Relaxed structures from a DFT study of a regular O atom near the interface of amorphous Al2O3 on amorphous InGaZnO4

They can include metastable forms and reference structures, such as a clean host or a free molecule. Learned potentials proposed many of the starting structures, and made any amorphous part.

A reaction's end (Al52Ga20HIn20O158Zn20, charge +1), relaxed in r2SCAN:
271
Lattice="11 0 0 0 11 0 0 0 25.6374" pbc="T T T"
O 7.577 9.483 0.204
O 0.28 9.904 0.21
Ga 8.289 3.75 0.316
In 2.554 3.957 0.516
O 5.692 7.184 0.642
Zn 6.961 0.259 0.697
Zn 3.542 0.549 0.699
In 9.412 9.083 1.05
Ga 5.679 5.301 1.087
O 8.952 5.33 1.086
In 3.568 7.517 1.089
O 1.384 7.712 1.125
O 5.825 3.23 1.181
In 10.94 6.133 1.182
O 3.827 5.393 1.32
O 9.077 2.66 1.603
Zn 10.982 2.877 1.636
O 3.336 9.808 1.59
O 0.393 0.95 1.728
O 3.06 2.206 1.653
Zn 1.456 9.643 1.834
O 0.922 4.458 2.181
O 5.814 0.285 2.342
O 8.78 10.6 2.443
O 9.637 7.537 2.529
Ga 5.791 2.115 2.58
O 6.381 5.556 2.865
Zn 8.432 5.811 2.955
Ga 10.355 0.292 3.085
O 4.286 7.696 3.093
Ga 2.832 2.023 3.452
Zn 8.855 2.875 3.511
O 0.39 9.72 3.489
In 4.257 9.875 3.494
O 1.04 6.707 3.695
O 7.162 2.084 3.815
O 4.587 2.676 3.896
Zn 4.977 4.691 3.982
Ga 1.323 4.866 3.981
Ga 10.725 7.973 3.973
In 7.366 10.918 4.126
O 2.886 0.351 4.155
O 9.351 4.555 4.25
Zn 2.861 7.112 4.277
In 6.021 7.321 4.296
O 1.614 3.002 4.37
O 10.098 1.461 4.478
O 6.015 9.387 4.46
O 3.193 5.183 4.57
O 7.921 6.89 4.991
Zn 1.583 10.182 5.044
O 2.941 8.827 5.131
Ga 5.706 2.423 5.509
O 6.169 4.229 5.525
O 8.759 10.056 5.463
Zn 0.123 2.95 5.679
O 10.644 8.123 5.772
O 6.58 0.891 5.936
O 0.842 4.913 5.909
In 8.277 4.984 5.96
O 5.046 6.826 6.125
In 2.783 4.061 6.403
In 9.755 0.542 6.475
O 4.132 2.338 6.591
In 8.65 8.232 6.578
O 0.81 10.748 6.737
Zn 0.275 6.54 6.75
In 3.864 8.294 6.939
O 9.714 2.626 7.022
Zn 2.731 0.936 7.108
O 1.489 2.529 7.193
O 4.131 10.4 7.311
Zn 5.649 5.394 7.363
O 9.386 6.306 7.388
O 1.726 7.689 7.625
In 6.344 10.817 7.662
O 7.419 4.427 7.787
O 7.032 8.809 7.791
Ga 0.802 9.302 7.916
O 4.003 4.519 8.041
O 8.43 0.407 8.137
In 8.079 2.547 8.498
Ga 4.41 2.717 8.55
O 6.069 1.871 8.634
O 10.115 9.059 8.668
In 0.238 3.056 8.816
Zn 8.509 5.526 9.024
O 4.188 8.321 9.045
O 3.326 1.176 9.126
Ga 3.866 10.219 9.221
O 5.95 6.114 9.261
O 1.949 9.777 9.356
O 10.932 1.137 9.586
O 9.414 3.81 9.636
Zn 2.26 7.609 9.585
In 6.307 8.149 9.652
O 5.689 10.379 9.812
O 1.71 3.919 9.99
In 9.355 10.905 9.985
Zn 1.642 0.532 10.12
O 8.325 7.068 10.245
Ga 9.991 7.908 10.181
Ga 4.708 5.285 10.318
O 4.562 3.419 10.377
O 0.504 6.942 10.41
Zn 6.101 1.261 10.536
O 8.053 1.484 10.579
O 3.219 6.407 10.76
Ga 2.897 3.019 11.165
O 9.756 9.376 11.349
In 1.254 5.349 11.593
O 2.188 1.427 11.699
In 9.168 2.841 11.686
O 3.408 9.35 11.801
O 5.453 5.916 12.01
Zn 7.542 6.271 11.971
Ga 4.249 7.498 11.97
O 5.923 8.47 11.965
O 5.237 1.204 12.226
O 10.956 3.685 12.166
O 8.145 4.528 12.419
Zn 5.04 10.308 12.354
O 2.853 4.234 12.525
O 10.12 1.111 12.785
Ga 0.941 1.324 13.024
O 8.331 7.726 13.245
Ga 9.813 8.934 13.153
Ga 2.298 9.11 13.28
Zn 4.376 4.884 13.419
O 0.569 8.258 13.424
O 3.272 7.366 13.503
Ga 5.956 2.018 13.664
O 0.628 5.576 13.688
O 7.806 2.187 13.804
Ga 6.72 8.427 13.776
O 1.523 10.768 13.831
Al 10.999 3.979 13.908
O 5.875 3.816 14.016
Al 7.756 4.055 14.074
O 6.279 10.184 14.055
O 0.982 2.586 14.351
Al 0.676 6.976 14.665
O 9.532 9.907 14.671
In 9.315 1.024 14.789
O 9.485 3.86 14.857
O 7.47 5.582 15.044
O 3.124 9.264 15.093
O 5.738 7.628 15.23
O 4.15 5.711 15.337
Al 3.664 7.532 15.313
O 5.335 1.445 15.357
Al 1.938 10.483 15.537
O 10.258 7.23 15.659
Al 6.189 10.922 15.65
O 3.09 3.404 15.838
Al 5.843 5.737 15.841
O 2.005 6.775 15.762
Al 8.686 6.478 16.016
Al 1.419 2.515 16.092
Al 2.515 5.061 16.107
O 7.824 0.289 16.229
Al 9.865 8.956 16.19
O 2.316 0.999 16.261
O 8.19 8.212 16.323
O 0.549 9.681 16.338
Al 4.655 2.798 16.353
O 0.729 4.234 16.409
O 10.542 1.844 16.465
Al 9.847 3.566 16.677
O 5.771 4.133 16.756
O 5.539 9.77 16.811
Al 6.543 8.24 16.94
O 8.074 2.808 17.21
O 8.927 5.143 17.199
O 3.951 7.714 17.292
O 6.617 6.425 17.4
Al 7.293 4.326 17.616
Al 7.881 1.162 17.75
O 2.746 10.258 17.826
O 4.395 1.991 17.9
O 2.623 5.213 17.879
Al 4.19 9.347 17.852
Al 1.071 9.567 18.02
Al 2.804 1.124 18.077
O 1.553 2.452 18.105
Al 2.763 6.883 18.333
O 10.109 8.987 18.32
O 10.306 3.47 18.521
Al 1.139 4.303 18.465
O 1.388 7.95 18.555
O 6.501 0.536 18.668
Al 10.884 1.771 18.677
O 6.839 8.552 18.72
O 9.256 0.852 18.805
O 0.11 5.732 18.806
O 0.558 10.997 18.942
Al 7.224 6.802 19.145
Al 9.463 5.026 19.207
Al 10.701 7.394 19.211
O 7.465 4.734 19.33
O 8.954 6.816 19.361
Al 5.156 1.541 19.478
Al 9.771 10.297 19.478
O 4.585 9.355 19.635
O 3.395 0.911 19.85
Al 6.381 9.977 19.777
O 3.474 6.774 19.949
O 1.841 4.26 20.276
O 5.97 6.412 20.353
H 8.222 0.316 20.542
O 0.469 1.861 20.465
O 5.994 2.819 20.468
O 8.076 10.352 20.516
Al 4.865 7.774 20.738
Al 0.944 0.152 20.784
Al 6.157 4.642 20.781
O 5.603 0.369 20.893
O 9.791 4.689 20.93
O 0.137 7.47 20.94
O 2.094 9.772 20.859
Al 3.772 10.498 20.945
Al 2.939 5.465 21.001
O 10.415 10.287 21.108
Al 1.302 3.027 21.428
O 6.319 8.812 21.361
O 4.362 4.572 21.606
Al 0.075 5.78 21.788
Al 1.68 8.163 21.755
Al 6.545 1.714 21.865
O 3.669 8.28 22.006
O 1.849 6.288 22.131
O 8.253 2.304 22.229
Al 7.587 9.634 22.216
O 7.193 4.848 22.296
Al 8.883 4.211 22.381
O 2.678 2.455 22.472
O 0.983 0.422 22.575
O 0.464 3.99 22.624
O 3.872 10.963 22.756
Al 4.104 3.405 22.924
Al 10.6 10.203 22.911
O 6.966 0.112 23.029
O 9.048 9.063 23.011
O 9.791 5.942 23.058
O 5.582 2.445 23.15
Al 2.46 0.868 23.313
O 0.758 8.809 23.263
O 5.026 6.418 23.571
Al 4.149 7.887 23.637
Al 6.577 5.742 23.712
Al 9.278 7.438 23.775
Al 5.327 10.829 23.774
Al 8.704 1.732 23.877
O 9.974 0.516 24.188
O 9.31 3.544 24.171
O 7.576 7.151 24.191
O 5.383 9.107 24.215
Al 0.104 3.934 24.318
O 4.021 3.489 24.692
O 2.835 8.042 24.762
O 2.152 0.547 24.974
Al 5.691 2.665 25.037
Al 1.046 8.37 25.011
O 6.678 4.596 25.097
O 5.188 0.821 25.241
O 7.494 1.966 25.177
O 0.978 5.151 25.215
O 10.261 7.651 25.233
Al 6.564 8.216 25.206
O 0.56 2.569 25.331
Al 0.438 0.739 25.5

A reaction's end (Al52Ga20HIn20O158Zn20, charge +1), relaxed in HSE06:
271
Lattice="11 0 0 0 11 0 0 0 25.6374" pbc="T T T"
O 7.574 9.466 0.2
O 0.257 9.893 0.196
Ga 8.29 3.748 0.303
In 2.564 3.961 0.508
O 5.677 7.192 0.615
Zn 6.921 0.233 0.666
Zn 3.529 0.556 0.683
In 9.401 9.066 1.041
Ga 5.67 5.312 1.071
O 8.963 5.324 1.065
In 3.562 7.524 1.067
O 1.38 7.702 1.099
O 5.818 3.228 1.174
In 10.942 6.121 1.154
O 3.821 5.406 1.286
O 3.036 2.214 1.644
O 9.074 2.677 1.603
Zn 10.984 2.868 1.608
O 3.327 9.808 1.577
O 0.375 0.934 1.708
Zn 1.447 9.645 1.806
O 0.913 4.459 2.177
O 5.801 0.288 2.315
O 9.653 7.524 2.506
O 8.79 10.56 2.46
Ga 5.803 2.108 2.568
O 6.366 5.572 2.848
Zn 8.427 5.796 2.928
Ga 10.356 0.278 3.077
O 4.282 7.703 3.068
Ga 2.839 2.019 3.446
Zn 8.855 2.853 3.517
O 0.401 9.712 3.476
In 4.253 9.876 3.466
O 1.061 6.703 3.688
O 7.162 2.05 3.806
O 4.596 2.661 3.882
Ga 10.743 7.963 3.94
Zn 4.991 4.674 3.981
Ga 1.345 4.864 3.968
O 2.889 0.342 4.129
In 7.369 10.908 4.122
O 9.301 4.55 4.25
Zn 2.876 7.108 4.265
In 6.003 7.332 4.281
O 1.629 3.003 4.367
O 6.014 9.389 4.402
O 10.11 1.445 4.471
O 3.207 5.174 4.566
O 7.885 6.899 4.984
Zn 1.591 10.169 5.035
O 2.957 8.822 5.125
Ga 5.701 2.408 5.505
O 6.171 4.209 5.518
O 8.739 10.069 5.484
Zn 0.137 2.956 5.686
O 10.617 8.112 5.731
O 6.572 0.88 5.934
O 0.858 4.918 5.893
In 8.245 5.007 5.943
O 5.05 6.844 6.118
In 2.788 4.053 6.39
In 9.763 0.535 6.471
In 8.637 8.225 6.539
O 4.138 2.337 6.588
Zn 0.274 6.553 6.724
O 0.81 10.738 6.731
In 3.863 8.303 6.928
O 9.74 2.594 7.031
Zn 2.749 0.949 7.116
O 1.5 2.543 7.201
O 4.154 10.4 7.293
Zn 5.64 5.404 7.372
O 9.379 6.32 7.358
O 1.72 7.711 7.624
In 6.378 10.82 7.661
O 7.434 4.433 7.773
O 7.065 8.818 7.796
Ga 0.821 9.326 7.944
O 4.003 4.508 8.011
O 8.449 0.42 8.143
In 8.096 2.556 8.489
O 6.093 1.888 8.646
Ga 4.428 2.726 8.553
O 10.15 9.086 8.712
In 0.251 3.031 8.826
Zn 8.546 5.528 9.002
O 4.204 8.33 9.019
O 3.351 1.179 9.121
Ga 3.896 10.228 9.185
O 5.945 6.121 9.272
O 1.99 9.79 9.361
O 10.972 1.126 9.61
O 9.429 3.797 9.623
Zn 2.272 7.614 9.584
In 6.308 8.148 9.633
O 5.711 10.374 9.783
O 1.687 3.931 10.002
In 9.387 10.91 9.978
Zn 1.687 0.533 10.154
O 8.344 7.061 10.243
Ga 9.998 7.923 10.204
O 4.541 3.447 10.37
Ga 4.721 5.304 10.355
O 0.512 6.957 10.436
Zn 6.149 1.233 10.538
O 8.098 1.48 10.587
O 3.24 6.436 10.768
Ga 2.885 3.051 11.168
O 9.746 9.387 11.368
In 1.241 5.36 11.604
O 2.196 1.459 11.725
In 9.181 2.846 11.695
O 3.403 9.356 11.852
O 5.462 5.93 12.03
Zn 7.561 6.267 11.976
Ga 4.249 7.516 11.992
O 5.916 8.479 11.969
O 5.286 1.201 12.232
O 10.947 3.712 12.178
O 8.142 4.513 12.43
Zn 5.025 10.318 12.397
O 2.854 4.274 12.514
O 10.141 1.15 12.832
Ga 0.963 1.335 13.063
Ga 9.806 8.934 13.169
O 8.32 7.736 13.251
Ga 2.294 9.106 13.319
Zn 4.378 4.894 13.433
O 3.279 7.366 13.527
O 0.563 8.266 13.455
Ga 5.966 2.023 13.682
O 0.619 5.587 13.695
O 7.809 2.19 13.838
Ga 6.709 8.427 13.78
Al 10.998 3.989 13.919
O 1.536 10.775 13.862
O 5.877 3.819 14.028
Al 7.762 4.052 14.088
O 6.268 10.176 14.08
O 1.004 2.618 14.364
Al 0.67 6.974 14.684
O 9.526 9.912 14.682
In 9.312 1.027 14.805
O 9.491 3.872 14.871
O 7.473 5.576 15.06
O 3.11 9.252 15.121
O 5.743 7.62 15.24
Al 3.659 7.522 15.332
O 5.333 1.444 15.367
O 4.15 5.707 15.358
Al 1.936 10.48 15.57
O 10.247 7.229 15.669
Al 6.188 10.923 15.668
Al 5.845 5.726 15.849
O 2.001 6.763 15.776
O 3.093 3.404 15.862
Al 8.675 6.478 16.039
Al 1.416 2.523 16.109
Al 2.518 5.058 16.129
O 7.819 0.298 16.238
Al 9.86 8.953 16.189
O 2.308 1.004 16.276
O 8.188 8.213 16.341
Al 4.654 2.793 16.369
O 0.733 4.237 16.433
O 0.537 9.678 16.352
O 10.539 1.851 16.461
Al 9.848 3.566 16.686
O 5.773 4.127 16.767
O 5.537 9.765 16.82
Al 6.535 8.231 16.944
O 8.078 2.811 17.224
O 8.929 5.14 17.213
O 3.949 7.708 17.301
O 6.626 6.415 17.401
Al 7.295 4.328 17.622
Al 7.882 1.167 17.758
O 2.735 10.252 17.817
O 4.39 1.981 17.91
O 2.619 5.213 17.897
Al 4.182 9.344 17.852
Al 1.059 9.559 18.032
Al 2.797 1.12 18.085
O 1.548 2.449 18.116
Al 2.759 6.883 18.342
O 10.114 8.984 18.338
O 10.307 3.47 18.529
Al 1.131 4.303 18.468
O 1.385 7.946 18.566
O 6.502 0.537 18.673
Al 10.885 1.774 18.686
O 6.817 8.536 18.724
O 9.258 0.852 18.805
O 0.105 5.731 18.819
O 0.555 10.998 18.947
Al 7.219 6.792 19.149
Al 9.46 5.027 19.208
Al 10.695 7.391 19.219
O 7.457 4.735 19.335
O 8.948 6.813 19.36
Al 5.151 1.53 19.483
Al 9.772 10.3 19.48
O 4.576 9.355 19.632
O 3.393 0.897 19.849
Al 6.372 9.971 19.774
O 3.477 6.771 19.953
O 1.838 4.26 20.28
O 5.967 6.407 20.359
H 8.206 0.309 20.518
O 0.47 1.858 20.469
O 5.983 2.817 20.469
O 8.072 10.348 20.502
Al 4.865 7.773 20.734
Al 0.936 0.15 20.787
Al 6.15 4.639 20.785
O 5.603 0.366 20.893
O 9.782 4.688 20.931
O 0.126 7.466 20.944
O 2.08 9.768 20.858
Al 3.76 10.482 20.942
Al 2.936 5.465 21.002
O 10.406 10.291 21.108
Al 1.3 3.028 21.426
O 6.315 8.815 21.352
O 4.354 4.568 21.612
Al 0.07 5.775 21.781
Al 1.667 8.16 21.75
Al 6.543 1.717 21.857
O 3.665 8.292 21.994
O 1.842 6.292 22.122
O 8.244 2.31 22.224
Al 7.583 9.638 22.203
O 7.184 4.845 22.299
Al 8.875 4.217 22.381
O 2.667 2.451 22.474
O 0.973 0.416 22.573
O 0.46 3.992 22.616
O 3.861 10.965 22.745
Al 4.1 3.391 22.918
Al 10.589 10.199 22.906
O 6.97 0.116 23.018
O 9.784 5.939 23.05
O 9.038 9.06 22.999
O 5.573 2.43 23.145
Al 2.448 0.862 23.307
O 0.745 8.805 23.255
O 5.031 6.444 23.555
Al 4.146 7.905 23.625
Al 6.569 5.746 23.707
Al 5.324 10.844 23.746
Al 9.275 7.436 23.761
Al 8.692 1.732 23.864
O 9.957 0.511 24.171
O 9.305 3.542 24.16
O 7.574 7.15 24.178
O 5.385 9.124 24.196
Al 0.099 3.916 24.306
O 4.022 3.486 24.683
O 2.832 8.051 24.748
O 2.137 0.538 24.963
Al 5.689 2.665 25.031
Al 1.037 8.369 24.998
O 6.67 4.606 25.098
O 5.181 0.82 25.223
O 7.489 1.972 25.166
O 0.981 5.116 25.214
O 10.256 7.644 25.218
Al 6.557 8.215 25.18
O 0.537 2.548 25.31
Al 0.421 0.728 25.483

A reaction's end (Al52Ga20HIn20O158Zn20, charge +1), relaxed in HSE06:
271
Lattice="11 0 0 0 11 0 0 0 25.6374" pbc="T T T"
O 7.599 9.447 0.183
O 0.259 9.905 0.203
In 2.575 3.968 0.484
Ga 8.051 3.588 0.64
O 5.684 7.247 0.635
Zn 6.843 0.123 0.691
Zn 3.549 0.571 0.674
Ga 5.687 5.409 1.046
O 8.909 5.178 1.122
In 10.908 6.095 1.147
In 3.544 7.54 1.051
O 1.362 7.696 1.097
In 9.412 9.062 1.069
O 6.105 3.169 1.199
O 3.845 5.404 1.247
O 3.12 2.249 1.63
Zn 10.949 2.877 1.61
O 3.337 9.811 1.553
O 0.416 0.94 1.719
O 9.072 2.522 1.748
Zn 1.457 9.652 1.805
O 0.906 4.452 2.166
O 5.784 0.261 2.332
O 9.656 7.469 2.498
O 8.799 10.519 2.497
Ga 5.838 2.068 2.607
O 6.362 5.566 2.84
Zn 8.426 5.779 2.985
Ga 10.366 0.281 3.066
O 4.279 7.689 3.055
Ga 2.848 2.017 3.425
O 0.397 9.693 3.464
In 4.252 9.856 3.46
Zn 8.881 2.797 3.655
O 1.076 6.688 3.683
O 7.17 2 3.868
O 4.611 2.649 3.873
Ga 10.755 7.939 3.931
Zn 5.006 4.656 3.987
Ga 1.353 4.85 3.96
O 2.882 0.33 4.082
In 7.386 10.868 4.178
O 1.63 2.988 4.346
O 9.307 4.529 4.29
Zn 2.885 7.094 4.27
In 5.997 7.315 4.295
O 6.014 9.365 4.396
O 10.144 1.4 4.507
O 3.216 5.156 4.553
O 7.884 6.88 4.994
Zn 1.596 10.165 5.019
O 2.967 8.819 5.115
Ga 5.699 2.383 5.527
O 6.18 4.183 5.521
O 8.751 10.051 5.532
Zn 0.148 2.945 5.697
O 10.617 8.081 5.719
O 0.869 4.904 5.883
O 6.536 0.836 5.957
In 8.244 4.998 5.976
O 5.036 6.828 6.122
In 2.792 4.04 6.386
In 9.788 0.517 6.511
O 4.126 2.319 6.586
In 8.657 8.21 6.58
Zn 0.283 6.535 6.72
O 0.832 10.724 6.723
In 3.859 8.299 6.935
O 9.724 2.587 7.025
Zn 2.734 0.935 7.136
O 1.492 2.535 7.199
O 4.132 10.389 7.307
Zn 5.629 5.404 7.399
O 9.392 6.298 7.373
O 1.733 7.698 7.608
In 6.367 10.801 7.693
O 7.419 4.431 7.795
O 7.055 8.796 7.812
Ga 0.828 9.31 7.933
O 3.993 4.493 8.007
O 8.438 0.412 8.153
In 8.085 2.547 8.499
Ga 4.416 2.718 8.564
O 10.133 9.052 8.641
O 6.082 1.885 8.653
In 0.251 3.017 8.835
Zn 8.55 5.505 9.023
O 4.197 8.325 9.03
O 3.336 1.171 9.135
Ga 3.882 10.22 9.203
O 5.918 6.112 9.286
O 1.973 9.771 9.366
O 10.973 1.085 9.553
O 9.429 3.777 9.623
Zn 2.264 7.602 9.579
In 6.295 8.136 9.654
O 5.7 10.379 9.789
O 1.694 3.902 10.002
In 9.37 10.916 9.981
Ga 9.99 7.902 10.144
Zn 1.669 0.508 10.178
O 8.334 7.052 10.229
O 4.533 3.437 10.376
Ga 4.708 5.295 10.384
O 0.497 6.932 10.389
Zn 6.133 1.24 10.556
O 8.087 1.48 10.593
O 3.223 6.435 10.775
Ga 2.882 3.022 11.183
O 9.755 9.371 11.305
In 1.24 5.35 11.585
O 2.179 1.434 11.743
In 9.172 2.837 11.718
O 3.388 9.382 11.867
O 5.449 5.941 12.037
Zn 7.546 6.267 11.976
Ga 4.229 7.531 11.994
O 5.897 8.492 11.957
O 5.269 1.222 12.25
O 10.933 3.724 12.165
O 8.127 4.515 12.411
Zn 5.003 10.338 12.429
O 2.858 4.267 12.504
O 10.15 1.151 12.83
Ga 0.973 1.31 13.113
Ga 9.8 8.921 13.098
O 8.303 7.745 13.212
Ga 2.288 9.135 13.35
Zn 4.362 4.899 13.444
O 0.555 8.277 13.426
O 3.271 7.372 13.525
Ga 5.951 2.042 13.706
O 0.626 5.595 13.657
O 7.803 2.198 13.819
Ga 6.697 8.437 13.766
Al -0.001 4.001 13.91
O 1.526 10.773 13.946
O 5.881 3.842 14.029
Al 7.762 4.064 14.076
O 6.263 10.187 14.08
O 1.007 2.638 14.359
Al 0.671 6.976 14.649
O 9.483 9.933 14.576
In 9.312 1.058 14.807
O 9.484 3.882 14.85
O 7.473 5.578 15.052
O 3.102 9.243 15.126
O 5.759 7.611 15.226
O 4.146 5.707 15.349
Al 3.656 7.519 15.331
O 5.332 1.45 15.387
O 10.215 7.235 15.588
Al 1.939 10.449 15.686
Al 6.203 10.932 15.678
Al 5.84 5.686 15.839
O 1.989 6.772 15.751
O 3.081 3.415 15.855
Al 8.662 6.483 16.045
Al 9.832 8.969 16.026
Al 1.401 2.557 16.117
Al 2.505 5.07 16.118
O 7.844 0.301 16.237
O 2.223 1.023 16.319
O 10.53 1.892 16.449
Al 4.603 2.761 16.42
O 0.713 4.283 16.395
O 8.205 8.232 16.369
O 0.443 9.682 16.394
Al 9.842 3.593 16.678
O 5.752 4.098 16.791
O 5.547 9.756 16.798
Al 6.519 8.212 16.927
O 8.081 2.812 17.217
O 8.93 5.153 17.208
O 3.976 7.688 17.274
O 6.653 6.382 17.381
Al 7.294 4.322 17.624
O 2.709 10.182 17.689
Al 7.904 1.167 17.775
Al 4.181 9.335 17.818
O 4.282 1.923 17.926
O 2.614 5.247 17.879
O 1.536 2.564 18.119
Al 0.968 9.599 18.105
Al 2.619 1.061 18.155
Al 2.761 6.912 18.331
O 10.285 3.509 18.53
Al 1.134 4.355 18.461
O 6.487 0.544 18.643
O 1.389 7.965 18.555
O 10.193 9.102 18.603
Al 10.89 1.818 18.68
O 6.76 8.493 18.706
O 9.313 0.85 18.796
O 0.107 5.776 18.822
O 0.845 0.222 18.864
Al 7.214 6.787 19.145
Al 9.477 5.059 19.205
O 7.488 4.704 19.347
Al 10.703 7.445 19.258
O 8.944 6.83 19.364
Al 5.092 1.488 19.451
O 4.552 9.343 19.593
Al 9.473 10.315 19.662
Al 6.377 9.956 19.754
O 3.316 0.873 19.893
O 3.506 6.784 19.936
O 1.866 4.333 20.28
O 5.971 6.363 20.348
O 0.407 1.95 20.511
O 5.978 2.753 20.463
O 7.973 10.221 20.506
Al 0.963 0.229 20.737
Al 4.877 7.771 20.71
O 5.511 0.298 20.844
Al 6.177 4.591 20.766
O 2.03 9.775 20.837
O 9.854 4.75 20.946
Al 3.738 10.426 20.948
Al 2.998 5.495 21.007
O 0.165 7.483 20.969
O 10.408 10.434 21.107
H 8.932 1.819 21.378
Al 1.35 3.083 21.409
O 6.232 8.75 21.412
O 4.399 4.562 21.615
Al 1.68 8.213 21.747
Al 6.472 1.53 21.795
Al 0.215 5.822 21.767
O 3.659 8.376 21.966
O 8.278 1.973 22.073
O 1.945 6.376 22.13
Al 7.561 9.63 22.117
O 7.219 4.862 22.308
Al 8.97 4.637 22.434
O 2.707 2.462 22.453
O 1.002 0.453 22.553
O 0.656 4.137 22.619
O 3.854 10.97 22.77
Al 4.151 3.367 22.898
Al 10.601 10.252 22.878
O 6.865 0.05 22.988
O 9.867 6.087 23.027
O 9.029 9.126 22.99
O 5.658 2.439 23.103
Al 2.46 0.891 23.3
O 0.725 8.839 23.265
O 5 6.477 23.541
Al 4.112 7.935 23.597
Al 6.524 5.761 23.699
Al 8.832 1.835 23.841
O 9.404 3.561 23.834
Al 9.273 7.544 23.761
Al 5.297 10.808 23.769
O 10 0.545 24.166
O 7.577 7.147 24.157
Al 0.133 3.925 24.255
O 5.323 9.12 24.267
O 4.059 3.43 24.677
O 2.804 8.052 24.737
O 2.148 0.598 24.969
Al 5.759 2.684 24.974
Al 1.021 8.38 25
O 7.588 2.083 25.077
O 6.565 4.639 25.093
O 5.25 0.838 25.234
O 0.975 5.118 25.219
O 10.229 7.65 25.245
Al 6.555 8.219 25.154
O 0.464 2.563 25.308
Al 0.43 0.737 25.487
